Relaxed crystal structures

NiGe8Si56 (P-43m), no spin, relaxed in r2SCAN:
{"group": "P-43m", "cell": {"a": 10.939}, "sites": [["Ni", "1a", 0, 0, 0], ["Ge", "4e", 0.2501, 0.2501, 0.2501], ["Ge", "4e", 0.7484, 0.7484, 0.7484], ["Si", "6f", 0.2493, 0, 0], ["Si", "6g", 0.25, 0.5, 0.5], ["Si", "12h", 0.2495, 0.5, 0], ["Si", "4e", 0.8743, 0.8743, 0.8743], ["Si", "4e", 0.3763, 0.3763, 0.3763], ["Si", "12i", 0.8762, 0.8762, 0.3756], ["Si", "12i", 0.3766, 0.3766, 0.8767]]}
